Relaxed structures from a DFT study of cyclo[CH2CH2CH2CH2CH2] adsorbed on Si-terminated PtSi(011) (axes b < a < c)

They can include metastable forms and reference structures, such as a clean host or a free molecule. Learned potentials proposed many of the starting structures, and made any amorphous part.

A slab (C5H10Pt48Si48), relaxed in rev-vdW-DF2 with the first 48 atoms held:
111
Lattice="13.2958 0 0 -5.9615 11.8844 0 0 0 25" pbc="T T F"
Si 6.135 1.099 6
Si 12.101 1.52 6
Si 1.321 4.07 6
Si 7.286 4.491 6
Si -3.494 7.041 6
Si 2.472 7.462 6
Si 4.988 10.012 6
Si -2.342 10.433 6
Pt 3.877 0.831 6.859
Pt 8.06 2.352 6.859
Pt -0.938 3.802 6.859
Pt 3.245 5.323 6.859
Pt 7.544 6.773 6.859
Pt -1.569 8.294 6.859
Pt 2.729 9.744 6.859
Pt 6.912 11.265 6.859
Pt 10.164 0.376 7.21
Pt 1.167 1.826 7.21
Pt 5.35 3.347 7.21
Pt 9.648 4.797 7.21
Pt 0.535 6.318 7.21
Pt 4.834 7.768 7.21
Pt -4.279 9.289 7.21
Pt 0.019 10.739 7.21
Si 7.906 0.108 8.069
Si 10.422 2.658 8.069
Si 3.091 3.079 8.069
Si 5.607 5.629 8.069
Si -1.723 6.051 8.069
Si 0.793 8.601 8.069
Si 6.758 9.022 8.069
Si -4.021 11.572 8.069
Si 4.608 0.151 9.099
Si 7.124 2.701 9.099
Si -0.206 3.122 9.099
Si 2.31 5.672 9.099
Si 8.275 6.093 9.099
Si -2.505 8.643 9.099
Si 3.461 9.065 9.099
Si 5.977 11.615 9.099
Pt 0.567 0.984 9.958
Pt 4.866 2.433 9.958
Pt 9.049 3.955 9.958
Pt 0.051 5.405 9.958
Pt 4.234 6.926 9.958
Pt 8.533 8.376 9.958
Pt -0.58 9.897 9.958
Pt 3.719 11.347 9.958
Pt 6.953 0.473 10.267
Pt 11.175 1.97 10.266
Pt 2.139 3.444 10.265
Pt 6.361 4.941 10.267
Pt -2.676 6.415 10.266
Pt 1.547 7.913 10.267
Pt 5.806 9.386 10.266
Pt -3.268 10.883 10.265
Si 2.846 1.301 11.118
Si 8.944 1.641 11.122
Si -1.97 4.273 11.119
Si 4.129 4.613 11.12
Si 6.511 7.244 11.122
Si -0.686 7.584 11.118
Si 1.698 10.215 11.122
Si 7.795 10.554 11.12
Si -0.439 1.228 12.287
Si 5.539 1.644 12.285
Si 8.044 4.199 12.289
Si 0.72 4.616 12.287
Si 3.231 7.169 12.288
Si 9.197 7.589 12.288
Si -1.581 10.142 12.287
Si 4.386 10.56 12.289
Pt 1.545 2.429 13.046
Pt 10.024 5.403 13.046
Pt 0.905 6.928 13.047
Pt 5.211 8.372 13.049
Pt -3.907 9.899 13.047
Pt 0.401 11.342 13.05
Pt 10.533 0.985 13.051
Pt 5.72 3.955 13.05
Pt 3.58 0.429 13.2
Pt 7.837 1.905 13.201
Pt -1.241 3.4 13.2
Pt 3.02 4.875 13.199
Pt 7.242 6.372 13.202
Pt -1.796 7.85 13.196
Pt 2.43 9.342 13.201
Pt 6.687 10.817 13.201
Si -1.005 5.697 14.144
Si 1.297 0.169 14.151
Si 3.819 2.718 14.15
Si 9.775 3.146 14.173
Si 4.96 6.115 14.169
Si 7.481 8.664 14.167
Si 0.148 9.086 14.167
Si 2.67 11.634 14.166
H -0.324 2.429 15.935
H 1.274 4.561 15.979
H 2.845 2.976 16.73
H -0.996 4.607 16.886
H 1.401 1.094 16.993
C -0.286 2.518 17.038
C 1.199 4.395 17.07
H 12.138 1.979 17.438
C -0.244 4 17.417
C 2.048 3.167 17.47
C 1.056 1.974 17.561
H 1.529 5.324 17.558
H 2.554 3.33 18.433
H -0.427 4.122 18.499
H 0.945 1.65 18.607

A slab (C5H10Pt48Si48), relaxed in rev-vdW-DF2 with the first 48 atoms held:
111
Lattice="13.2958 0 0 -5.9615 11.8844 0 0 0 25" pbc="T T F"
Si 6.135 1.099 6
Si 12.101 1.52 6
Si 1.321 4.07 6
Si 7.286 4.491 6
Si -3.494 7.041 6
Si 2.472 7.462 6
Si 4.988 10.012 6
Si -2.342 10.433 6
Pt 3.877 0.831 6.859
Pt 8.06 2.352 6.859
Pt -0.938 3.802 6.859
Pt 3.245 5.323 6.859
Pt 7.544 6.773 6.859
Pt -1.569 8.294 6.859
Pt 2.729 9.744 6.859
Pt 6.912 11.265 6.859
Pt 10.164 0.376 7.21
Pt 1.167 1.826 7.21
Pt 5.35 3.347 7.21
Pt 9.648 4.797 7.21
Pt 0.535 6.318 7.21
Pt 4.834 7.768 7.21
Pt -4.279 9.289 7.21
Pt 0.019 10.739 7.21
Si 7.906 0.108 8.069
Si 10.422 2.658 8.069
Si 3.091 3.079 8.069
Si 5.607 5.629 8.069
Si -1.723 6.051 8.069
Si 0.793 8.601 8.069
Si 6.758 9.022 8.069
Si -4.021 11.572 8.069
Si 4.608 0.151 9.099
Si 7.124 2.701 9.099
Si -0.206 3.122 9.099
Si 2.31 5.672 9.099
Si 8.275 6.093 9.099
Si -2.505 8.643 9.099
Si 3.461 9.065 9.099
Si 5.977 11.615 9.099
Pt 0.567 0.984 9.958
Pt 4.866 2.433 9.958
Pt 9.049 3.955 9.958
Pt 0.051 5.405 9.958
Pt 4.234 6.926 9.958
Pt 8.533 8.376 9.958
Pt -0.58 9.897 9.958
Pt 3.719 11.347 9.958
Pt 6.953 0.473 10.266
Pt 11.175 1.971 10.266
Pt 2.139 3.445 10.266
Pt 6.361 4.943 10.263
Pt -2.676 6.416 10.266
Pt 1.546 7.913 10.266
Pt 5.806 9.387 10.267
Pt -3.268 10.884 10.266
Si 2.845 1.302 11.123
Si 8.943 1.641 11.117
Si -1.968 4.273 11.118
Si 4.127 4.614 11.118
Si 6.512 7.245 11.121
Si -0.685 7.583 11.122
Si 1.697 10.216 11.122
Si 7.797 10.553 11.121
Si -0.432 1.226 12.288
Si 5.533 1.645 12.289
Si 8.044 4.201 12.286
Si 0.721 4.62 12.288
Si 3.231 7.171 12.288
Si 9.2 7.59 12.29
Si -1.582 10.142 12.289
Si 4.387 10.559 12.29
Pt 10.537 0.984 13.045
Pt 1.548 2.43 13.049
Pt 5.717 3.959 13.034
Pt 10.029 5.402 13.046
Pt 0.905 6.929 13.049
Pt -3.908 9.899 13.049
Pt 5.213 8.372 13.05
Pt 0.4 11.343 13.05
Pt 3.58 0.43 13.202
Pt 7.835 1.903 13.195
Pt -1.23 3.4 13.195
Pt 3.019 4.877 13.198
Pt 7.244 6.372 13.2
Pt -1.794 7.847 13.201
Pt 2.432 9.344 13.2
Pt 6.69 10.818 13.201
Si 9.787 3.141 14.141
Si 1.298 0.174 14.165
Si 3.815 2.724 14.166
Si -1 5.693 14.17
Si 4.959 6.115 14.162
Si 7.483 8.664 14.167
Si 0.149 9.088 14.164
Si 2.669 11.635 14.172
H 6.758 2.454 15.856
H 7.777 4.936 15.906
H 5.48 4.386 16.613
H 8.836 1.911 16.826
C 6.755 2.61 16.952
C 7.61 4.848 16.996
H 9.687 4.123 17.146
C 6.323 4.054 17.242
H 6.077 1.855 17.378
H 7.585 5.871 17.402
C 8.198 2.509 17.497
C 8.707 3.973 17.628
H 6.008 4.16 18.295
H 8.215 2.004 18.475
H 8.832 4.238 18.689

A slab (C5H10Pt48Si48), relaxed in rev-vdW-DF2 with the first 48 atoms held:
111
Lattice="13.2958 0 0 -5.9615 11.8844 0 0 0 25" pbc="T T F"
Si 6.135 1.099 6
Si 12.101 1.52 6
Si 1.321 4.07 6
Si 7.286 4.491 6
Si -3.494 7.041 6
Si 2.472 7.462 6
Si 4.988 10.012 6
Si -2.342 10.433 6
Pt 3.877 0.831 6.859
Pt 8.06 2.352 6.859
Pt -0.938 3.802 6.859
Pt 3.245 5.323 6.859
Pt 7.544 6.773 6.859
Pt -1.569 8.294 6.859
Pt 2.729 9.744 6.859
Pt 6.912 11.265 6.859
Pt 10.164 0.376 7.21
Pt 1.167 1.826 7.21
Pt 5.35 3.347 7.21
Pt 9.648 4.797 7.21
Pt 0.535 6.318 7.21
Pt 4.834 7.768 7.21
Pt -4.279 9.289 7.21
Pt 0.019 10.739 7.21
Si 7.906 0.108 8.069
Si 10.422 2.658 8.069
Si 3.091 3.079 8.069
Si 5.607 5.629 8.069
Si -1.723 6.051 8.069
Si 0.793 8.601 8.069
Si 6.758 9.022 8.069
Si -4.021 11.572 8.069
Si 4.608 0.151 9.099
Si 7.124 2.701 9.099
Si -0.206 3.122 9.099
Si 2.31 5.672 9.099
Si 8.275 6.093 9.099
Si -2.505 8.643 9.099
Si 3.461 9.065 9.099
Si 5.977 11.615 9.099
Pt 0.567 0.984 9.958
Pt 4.866 2.433 9.958
Pt 9.049 3.955 9.958
Pt 0.051 5.405 9.958
Pt 4.234 6.926 9.958
Pt 8.533 8.376 9.958
Pt -0.58 9.897 9.958
Pt 3.719 11.347 9.958
Pt 6.954 0.475 10.264
Pt 11.175 1.97 10.266
Pt 2.138 3.444 10.266
Pt 6.361 4.942 10.265
Pt -2.676 6.416 10.267
Pt 1.546 7.913 10.266
Pt 5.806 9.387 10.267
Pt -3.268 10.883 10.266
Si 2.845 1.302 11.119
Si 8.943 1.642 11.12
Si -1.971 4.273 11.122
Si 4.129 4.613 11.118
Si 6.512 7.244 11.121
Si -0.685 7.583 11.123
Si 1.698 10.215 11.117
Si 7.797 10.554 11.121
Si -0.436 1.228 12.289
Si 5.534 1.647 12.288
Si 8.047 4.198 12.289
Si 0.716 4.62 12.289
Si 3.232 7.172 12.287
Si 9.202 7.59 12.289
Si -1.583 10.141 12.29
Si 4.389 10.559 12.286
Pt 10.534 0.985 13.049
Pt 1.543 2.433 13.048
Pt 5.719 3.959 13.045
Pt 10.026 5.401 13.049
Pt 0.905 6.929 13.05
Pt 5.215 8.371 13.048
Pt 0.4 11.343 13.039
Pt -3.908 9.9 13.051
Pt 3.575 0.431 13.198
Pt 7.834 1.904 13.199
Pt -1.239 3.402 13.201
Pt 3.018 4.88 13.196
Pt 7.245 6.372 13.2
Pt -1.794 7.848 13.201
Pt 2.431 9.341 13.195
Pt 6.689 10.819 13.199
Si 1.294 0.174 14.169
Si 3.809 2.729 14.151
Si 9.775 3.144 14.17
Si -1.001 5.693 14.165
Si 4.963 6.115 14.165
Si 7.483 8.664 14.164
Si 0.15 9.087 14.167
Si 2.672 11.631 14.151
H 6.222 1.759 15.945
H -1.171 11.796 15.893
H 1.188 10.61 16.565
C 4.915 0.287 16.926
H 8.194 0.891 16.962
C 6.025 1.367 16.958
H 3.933 0.67 17.242
C 7.282 0.669 17.542
H 5.732 2.231 17.573
H -0.996 10.061 17.582
C 0.982 11.054 17.557
C -0.528 11.031 17.814
H 1.567 10.484 18.294
H 7.469 1.017 18.57
H -0.728 11.252 18.876

A slab (C5H10Pt48Si48), relaxed in rev-vdW-DF2 with the first 48 atoms held:
111
Lattice="13.2958 0 0 -5.9615 11.8844 0 0 0 25" pbc="T T F"
Si 6.135 1.099 6
Si 12.101 1.52 6
Si 1.321 4.07 6
Si 7.286 4.491 6
Si -3.494 7.041 6
Si 2.472 7.462 6
Si 4.988 10.012 6
Si -2.342 10.433 6
Pt 3.877 0.831 6.859
Pt 8.06 2.352 6.859
Pt -0.938 3.802 6.859
Pt 3.245 5.323 6.859
Pt 7.544 6.773 6.859
Pt -1.569 8.294 6.859
Pt 2.729 9.744 6.859
Pt 6.912 11.265 6.859
Pt 10.164 0.376 7.21
Pt 1.167 1.826 7.21
Pt 5.35 3.347 7.21
Pt 9.648 4.797 7.21
Pt 0.535 6.318 7.21
Pt 4.834 7.768 7.21
Pt -4.279 9.289 7.21
Pt 0.019 10.739 7.21
Si 7.906 0.108 8.069
Si 10.422 2.658 8.069
Si 3.091 3.079 8.069
Si 5.607 5.629 8.069
Si -1.723 6.051 8.069
Si 0.793 8.601 8.069
Si 6.758 9.022 8.069
Si -4.021 11.572 8.069
Si 4.608 0.151 9.099
Si 7.124 2.701 9.099
Si -0.206 3.122 9.099
Si 2.31 5.672 9.099
Si 8.275 6.093 9.099
Si -2.505 8.643 9.099
Si 3.461 9.065 9.099
Si 5.977 11.615 9.099
Pt 0.567 0.984 9.958
Pt 4.866 2.433 9.958
Pt 9.049 3.955 9.958
Pt 0.051 5.405 9.958
Pt 4.234 6.926 9.958
Pt 8.533 8.376 9.958
Pt -0.58 9.897 9.958
Pt 3.719 11.347 9.958
Pt 6.954 0.474 10.264
Pt 11.176 1.97 10.267
Pt 2.139 3.444 10.266
Pt 6.361 4.942 10.265
Pt -2.676 6.416 10.267
Pt 1.546 7.913 10.266
Pt 5.806 9.387 10.267
Pt -3.268 10.883 10.267
Si 2.844 1.301 11.12
Si 8.944 1.642 11.119
Si -1.971 4.273 11.122
Si 4.128 4.613 11.118
Si 6.512 7.244 11.121
Si -0.685 7.583 11.121
Si 1.699 10.215 11.118
Si 7.797 10.554 11.122
Si -0.437 1.227 12.289
Si 5.534 1.645 12.286
Si 8.046 4.198 12.289
Si 0.716 4.619 12.287
Si 3.232 7.171 12.288
Si 9.201 7.589 12.289
Si -1.584 10.141 12.29
Si 4.39 10.558 12.287
Pt 10.534 0.985 13.05
Pt 1.542 2.432 13.045
Pt 5.718 3.958 13.045
Pt 10.026 5.4 13.049
Pt 0.905 6.927 13.048
Pt 5.214 8.371 13.049
Pt 0.4 11.342 13.04
Pt -3.908 9.899 13.051
Pt 3.575 0.43 13.201
Pt 7.834 1.904 13.196
Pt -1.24 3.4 13.201
Pt 3.018 4.88 13.196
Pt 7.244 6.371 13.201
Pt -1.794 7.846 13.2
Pt 2.431 9.341 13.197
Pt 6.689 10.818 13.201
Si 3.807 2.726 14.144
Si 2.671 11.63 14.15
Si 1.295 0.173 14.172
Si 9.776 3.144 14.172
Si -1.001 5.692 14.164
Si 4.963 6.114 14.169
Si 7.483 8.662 14.165
Si 0.15 9.083 14.165
H 6.45 2.111 15.935
H -0.96 11.748 15.978
H 1.1 10.791 16.628
H 8.335 0.915 16.859
H 4.214 1.948 16.972
C 6.426 2.005 17.037
C -0.783 11.845 17.065
C 0.68 11.463 17.395
C 7.423 0.92 17.479
C 5.065 1.439 17.457
H 6.648 2.996 17.461
H -1.519 11.2 17.569
H 0.738 10.918 18.349
H 7.749 1.108 18.514
H 4.932 1.541 18.548

A slab (C5H10Pt48Si48), relaxed in rev-vdW-DF2 with the first 48 atoms held:
111
Lattice="13.2958 0 0 -5.9615 11.8844 0 0 0 25" pbc="T T F"
Si 6.135 1.099 6
Si 12.101 1.52 6
Si 1.321 4.07 6
Si 7.286 4.491 6
Si -3.494 7.041 6
Si 2.472 7.462 6
Si 4.988 10.012 6
Si -2.342 10.433 6
Pt 3.877 0.831 6.859
Pt 8.06 2.352 6.859
Pt -0.938 3.802 6.859
Pt 3.245 5.323 6.859
Pt 7.544 6.773 6.859
Pt -1.569 8.294 6.859
Pt 2.729 9.744 6.859
Pt 6.912 11.265 6.859
Pt 10.164 0.376 7.21
Pt 1.167 1.826 7.21
Pt 5.35 3.347 7.21
Pt 9.648 4.797 7.21
Pt 0.535 6.318 7.21
Pt 4.834 7.768 7.21
Pt -4.279 9.289 7.21
Pt 0.019 10.739 7.21
Si 7.906 0.108 8.069
Si 10.422 2.658 8.069
Si 3.091 3.079 8.069
Si 5.607 5.629 8.069
Si -1.723 6.051 8.069
Si 0.793 8.601 8.069
Si 6.758 9.022 8.069
Si -4.021 11.572 8.069
Si 4.608 0.151 9.099
Si 7.124 2.701 9.099
Si -0.206 3.122 9.099
Si 2.31 5.672 9.099
Si 8.275 6.093 9.099
Si -2.505 8.643 9.099
Si 3.461 9.065 9.099
Si 5.977 11.615 9.099
Pt 0.567 0.984 9.958
Pt 4.866 2.433 9.958
Pt 9.049 3.955 9.958
Pt 0.051 5.405 9.958
Pt 4.234 6.926 9.958
Pt 8.533 8.376 9.958
Pt -0.58 9.897 9.958
Pt 3.719 11.347 9.958
Pt 6.953 0.473 10.266
Pt 11.176 1.971 10.266
Pt 2.139 3.445 10.267
Pt 6.36 4.942 10.266
Pt -2.675 6.416 10.267
Pt 1.547 7.912 10.266
Pt 5.807 9.388 10.264
Pt -3.268 10.884 10.266
Si 2.843 1.302 11.122
Si 8.943 1.642 11.118
Si -1.969 4.273 11.121
Si 4.129 4.612 11.122
Si 6.513 7.244 11.117
Si -0.684 7.583 11.121
Si 1.697 10.215 11.119
Si 7.796 10.555 11.12
Si -0.435 1.227 12.29
Si 5.53 1.648 12.289
Si 8.046 4.2 12.287
Si 0.72 4.618 12.289
Si 3.231 7.17 12.29
Si 9.203 7.587 12.286
Si -1.584 10.142 12.289
Si 4.387 10.56 12.288
Pt 10.533 0.988 13.045
Pt 1.544 2.429 13.049
Pt 5.719 3.958 13.05
Pt 10.028 5.4 13.048
Pt 5.214 8.372 13.039
Pt -3.909 9.898 13.049
Pt 0.395 11.346 13.048
Pt 0.905 6.928 13.051
Pt 3.575 0.43 13.201
Pt 7.832 1.908 13.196
Pt -1.237 3.401 13.2
Pt 3.02 4.876 13.201
Pt 7.245 6.37 13.196
Pt -1.793 7.847 13.199
Pt 2.427 9.344 13.197
Pt 6.687 10.817 13.199
Si 1.293 0.172 14.17
Si 3.813 2.722 14.165
Si 9.777 3.144 14.165
Si -0.999 5.692 14.164
Si 4.964 6.115 14.165
Si 7.485 8.66 14.154
Si 0.146 9.087 14.168
Si 2.662 11.642 14.152
H 3.577 8.725 15.906
H 4.995 10.581 15.94
H 5.973 7.583 16.571
C 3.707 9.104 16.937
H 6.979 9.77 16.98
C 4.802 10.2 16.958
H 2.723 9.473 17.263
H 3.799 6.994 17.59
C 5.759 8.023 17.564
C 6.068 9.528 17.551
H 4.496 11.069 17.561
C 4.249 7.971 17.822
H 6.354 7.463 18.3
H 6.237 9.878 18.582
H 4.047 8.187 18.885
